Relaxed crystal structures

ZnInGeN3 (P3m1), relaxed in r2SCAN:
{"group": "P3m1", "cell": {"a": 3.335, "c": 8.192}, "sites": [["Zn", "1a", 0, 0, 0], ["In", "1b", "1/3", "2/3", 0.3337], ["Ge", "1c", "2/3", "1/3", 0.7026], ["N", "1a", 0, 0, 0.2444], ["N", "1b", "1/3", "2/3", 0.6152], ["N", "1c", "2/3", "1/3", 0.9181]]}

ZnInGeN3 (Cc), relaxed in r2SCAN:
{"group": "Cc", "cell": {"a": 9.937, "b": 5.742, "c": 5.319, "beta": 90.08}, "sites": [["Ge", "4a", 0, 0.1632, 0.5], ["In", "4a", 0.1708, 0.326, 0.0033], ["Zn", "4a", 0.8413, 0.3396, 0.0078], ["N", "4a", 0.1598, 0.3086, 0.4096], ["N", "4a", 0.8545, 0.3284, 0.3875], ["N", "4a", 0.9974, 0.1373, 0.8562]]}

ZnInGeN3 (P21), relaxed in r2SCAN:
{"group": "P2_1", "cell": {"a": 5.733, "b": 5.316, "c": 5.762, "beta": 120.25}, "sites": [["Ge", "2a", -0.0058, 0.5, 0.1569], ["In", "2a", 0.3249, 0.0031, 0.507], ["Zn", "2a", 0.6654, 0.0073, 0.1616], ["N", "2a", 0.3007, 0.4094, 0.4761], ["N", "2a", 0.6881, 0.3867, 0.148], ["N", "2a", 0.9883, 0.8565, 0.1332]]}

ZnInGeN3 (Pna21), relaxed in r2SCAN:
{"group": "Pna2_1", "cell": {"a": 5.644, "b": 9.991, "c": 5.382}, "sites": [["In", "4a", 0.1782, -0.0001, 0.5], ["Zn", "4a", 0.3417, 0.1695, -0.0019], ["Ge", "4a", 0.3256, 0.8284, 0.0097], ["N", "4a", 0.3595, 0.1845, 0.3837], ["N", "4a", 0.3317, 0.825, 0.3509], ["N", "4a", 0.1922, 0.9874, 0.9006]]}

ZnInGeN3 (P61), relaxed in r2SCAN:
{"group": "P6_1", "cell": {"a": 5.746, "c": 15.876}, "sites": [["Ge", "6a", 0.3202, 0.0068, 0], ["In", "6a", -0.0088, 0.3409, -0.0042], ["Zn", "6a", 0.6543, 0.6618, 0.0078], ["N", "6a", 0.2971, 0.0063, 0.1211], ["N", "6a", 0.0215, 0.3421, 0.1299], ["N", "6a", 0.6367, 0.6182, 0.1375]]}

ZnInGeN3 (P21), relaxed in r2SCAN:
{"group": "P2_1", "cell": {"a": 15.266, "b": 5.368, "c": 5.664, "beta": 100.61}, "sites": [["In", "2a", -0.0001, 0.0029, 0.1781], ["Zn", "2a", 0.1137, 0.0028, 0.7156], ["In", "2a", 0.2311, 0, 0.292], ["Ge", "2a", 0.3428, 0.0068, 0.848], ["Ge", "2a", 0.449, -0.0063, 0.3981], ["Zn", "2a", 0.5502, -0.0053, 0.9395], ["Zn", "2a", 0.6587, -0.0069, 0.4864], ["In", "2a", 0.7702, 0, 0.0643], ["Ge", "2a", 0.8857, 0.0033, 0.6112], ["N", "2a", 0.008, 0.4026, 0.1915], ["N", "2a", 0.1142, 0.3785, 0.6921], ["N", "2a", 0.2203, 0.4002, 0.2976], ["N", "2a", 0.346, 0.3486, 0.8419], ["N", "2a", 0.4529, 0.3475, 0.4043], ["N", "2a", 0.5619, 0.3817, 0.922], ["N", "2a", 0.6489, 0.3822, 0.4645], ["N", "2a", 0.7653, 0.4011, 0.0754], ["N", "2a", 0.8842, 0.3478, 0.6089]]}

ZnInGeN3 (Pna21), relaxed in r2SCAN:
{"group": "Pna2_1", "cell": {"a": 5.766, "b": 9.909, "c": 5.314}, "sites": [["Ge", "4a", 0.1605, 0.0036, 0.5], ["In", "4a", 0.3404, 0.1615, 0.0059], ["Zn", "4a", 0.3311, 0.8318, 0.0046], ["N", "4a", 0.3246, 0.1554, 0.4102], ["N", "4a", 0.3077, 0.8495, 0.3864], ["N", "4a", 0.1384, 0.9937, 0.8559]]}

ZnInGeN3 (Cc), relaxed in r2SCAN:
{"group": "Cc", "cell": {"a": 5.663, "b": 10.022, "c": 5.599, "beta": 107.38}, "sites": [["Ge", "4a", 0, 0.0811, 0], ["In", "4a", -0.0065, 0.4075, -0.0062], ["Zn", "4a", -0.0044, 0.7522, -0.0114], ["N", "4a", 0.3424, 0.0882, 0.0949], ["N", "4a", 0.3943, 0.4278, 0.1427], ["N", "4a", 0.3675, 0.7269, 0.112]]}

ZnInGeN3 (P21), relaxed in r2SCAN:
{"group": "P2_1", "cell": {"a": 6.641, "b": 5.318, "c": 25.885, "beta": 93.93}, "sites": [["In", "2a", 0.0097, 0.5003, 0.0389], ["In", "2a", 0.5105, 0.5014, 0.0402], ["In", "2a", 0.2754, 0.0008, 0.0878], ["In", "2a", 0.7705, 0.0017, 0.0869], ["In", "2a", 0.2931, 0.5, 0.166], ["In", "2a", 0.7945, 0.5008, 0.1663], ["Zn", "2a", 0.0537, -0.0006, 0.2065], ["Ge", "2a", 0.5559, 0.0061, 0.2035], ["Ge", "2a", 0.0633, 0.4931, 0.278], ["Zn", "2a", 0.5676, 0.4961, 0.277], ["Zn", "2a", 0.3241, -0.006, 0.3093], ["Ge", "2a", 0.8238, -0.0053, 0.3081], ["Ge", "2a", 0.3435, 0.4932, 0.3809], ["Zn", "2a", 0.8416, 0.4933, 0.3803], ["Zn", "2a", 0.1026, -0.0068, 0.4132], ["Ge", "2a", 0.6005, -0.0067, 0.4119], ["Ge", "2a", 0.1206, 0.4932, 0.4845], ["Zn", "2a", 0.6214, 0.4932, 0.4832], ["N", "2a", 0.0116, 0.9019, 0.0413], ["N", "2a", 0.5091, 0.9024, 0.0396], ["N", "2a", 0.2702, 0.4019, 0.0861], ["N", "2a", 0.7749, 0.4028, 0.0863], ["N", "2a", 0.3097, 0.9033, 0.1696], ["N", "2a", 0.7796, 0.9045, 0.1678], ["N", "2a", 0.0571, 0.3792, 0.2106], ["N", "2a", 0.5533, 0.3515, 0.2052], ["N", "2a", 0.0499, 0.8488, 0.2796], ["N", "2a", 0.5806, 0.8863, 0.2721], ["N", "2a", 0.3082, 0.386, 0.3121], ["N", "2a", 0.8408, 0.3491, 0.3075], ["N", "2a", 0.3605, 0.8487, 0.3833], ["N", "2a", 0.8245, 0.885, 0.3768], ["N", "2a", 0.1196, 0.3855, 0.4159], ["N", "2a", 0.583, 0.3484, 0.4095], ["N", "2a", 0.1047, 0.8486, 0.4871], ["N", "2a", 0.6364, 0.8855, 0.4805]]}

ZnInGeN3 (Pna21), relaxed in r2SCAN:
{"group": "Pna2_1", "cell": {"a": 17.121, "b": 6.637, "c": 5.357}, "sites": [["Zn", "4a", 0.0242, 0.1267, 0.996], ["Ge", "4a", 0.0218, 0.6224, 0.9934], ["Ge", "4a", 0.1342, 0.1349, 0.5047], ["Zn", "4a", 0.1314, 0.6328, 0.4988], ["In", "4a", 0.1915, 0.386, 0.0005], ["In", "4a", 0.1907, 0.8808, 0.0008], ["N", "4a", 0.0307, 0.1407, 0.3863], ["N", "4a", 0.0227, 0.609, 0.347], ["N", "4a", 0.1336, 0.1331, 0.8495], ["N", "4a", 0.1231, 0.6342, 0.8762], ["N", "4a", 0.1879, 0.3665, 0.4015], ["N", "4a", 0.1854, 0.8996, 0.4013]]}

ZnInGeN3 (Cc), relaxed in r2SCAN:
{"group": "Cc", "cell": {"a": 5.755, "b": 9.925, "c": 10.637, "beta": 89.69}, "sites": [["Ge", "4a", 0.838, 0.0002, 0], ["In", "4a", 0.3342, 0.1648, -0.0023], ["Zn", "4a", 0.335, 0.8352, 0.0067], ["Ge", "4a", 0.1611, 0.0006, 0.2499], ["In", "4a", 0.6637, 0.1654, 0.2485], ["Zn", "4a", 0.6661, 0.8355, 0.256], ["N", "4a", 0.8619, 0.994, 0.1782], ["N", "4a", 0.305, 0.1575, 0.1987], ["N", "4a", 0.3284, 0.8517, 0.2], ["N", "4a", 0.1377, 0.0069, 0.4281], ["N", "4a", 0.6715, 0.1487, 0.4493], ["N", "4a", 0.6948, 0.8429, 0.4495]]}
